Relaxed crystal structures

Li5Mn6O12 (P1), relaxed in HSE06:
{"group": "P1", "cell": {"a": 6.069, "b": 6.425, "c": 6.413, "alpha": 98.51, "beta": 104.29, "gamma": 110.52}, "sites": [["Li", "1a", 0, 0, 0], ["Li", "1a", 0.0123, 0.3487, 0.3417], ["Li", "1a", 0.5002, 0.3506, 0.3436], ["Li", "1a", 0.5258, 0.9998, 0.9877], ["Li", "1a", 0.9589, 0.6561, 0.6681], ["Mn", "1a", 0.2607, 0.5142, 1.0008], ["Mn", "1a", 0.2688, 0.1855, 0.6701], ["Mn", "1a", 0.2759, 0.8507, 0.3367], ["Mn", "1a", 0.7671, 0.8426, 0.3444], ["Mn", "1a", 0.7658, 0.176, 0.6731], ["Mn", "1a", 0.7608, 0.5114, 0.0085], ["O", "1a", 0.0914, 0.3868, 0.682], ["O", "1a", 0.1535, 0.7593, 0.018], ["O", "1a", 0.1631, 0.0953, 0.3547], ["O", "1a", 0.3734, 0.6014, 0.3118], ["O", "1a", 0.3802, 0.2755, 0.9851], ["O", "1a", 0.4346, 0.9784, 0.6573], ["O", "1a", 0.6597, 0.7588, 0.0313], ["O", "1a", 0.6617, 0.4169, 0.6886], ["O", "1a", 0.6615, 0.0925, 0.3604], ["O", "1a", 0.8689, 0.2619, 0.9872], ["O", "1a", 0.883, 0.6023, 0.3285], ["O", "1a", 0.8948, 0.9452, 0.6606]]}

FeWO4 (P-1), relaxed in HSE06:
{"group": "P-1", "cell": {"a": 4.754, "b": 5.723, "c": 4.966, "alpha": 90.14, "beta": 89.77, "gamma": 92.5}, "sites": [["Fe", "2i", 0.0029, 0.1704, 0.2517], ["W", "2i", 0.4893, 0.6794, 0.2501], ["O", "2i", 0.2422, 0.1245, 0.6118], ["O", "2i", 0.7471, 0.1292, 0.8967], ["O", "2i", 0.2886, 0.3909, 0.069], ["O", "2i", 0.712, 0.3951, 0.4374]]}

Gd2TeO6 (P212121), relaxed in HSE06:
{"group": "P2_12_12_1", "cell": {"a": 5.326, "b": 9.183, "c": 10.053}, "sites": [["Gd", "4a", 0.0207, 0.1038, 0.0396], ["Gd", "4a", 0.0366, 0.2168, 0.6367], ["Te", "4a", 0.0386, 0.4955, 0.146], ["O", "4a", 0.0829, 0.8474, 0.471], ["O", "4a", 0.1663, 0.9486, 0.2065], ["O", "4a", 0.1826, 0.6388, 0.2584], ["O", "4a", 0.1879, 0.6374, 0.6778], ["O", "4a", 0.2271, 0.1131, 0.4314], ["O", "4a", 0.2423, 0.5842, 0.0069]]}

LiMnO2 (C2/m), relaxed in HSE06:
{"group": "C2/m", "cell": {"a": 5.468, "b": 2.791, "c": 5.406, "beta": 116.85}, "sites": [["Mn", "2a", 0, 0, 0], ["Li", "2d", 0, 0.5, 0.5], ["O", "4i", 0.2722, 0, 0.7702]]}
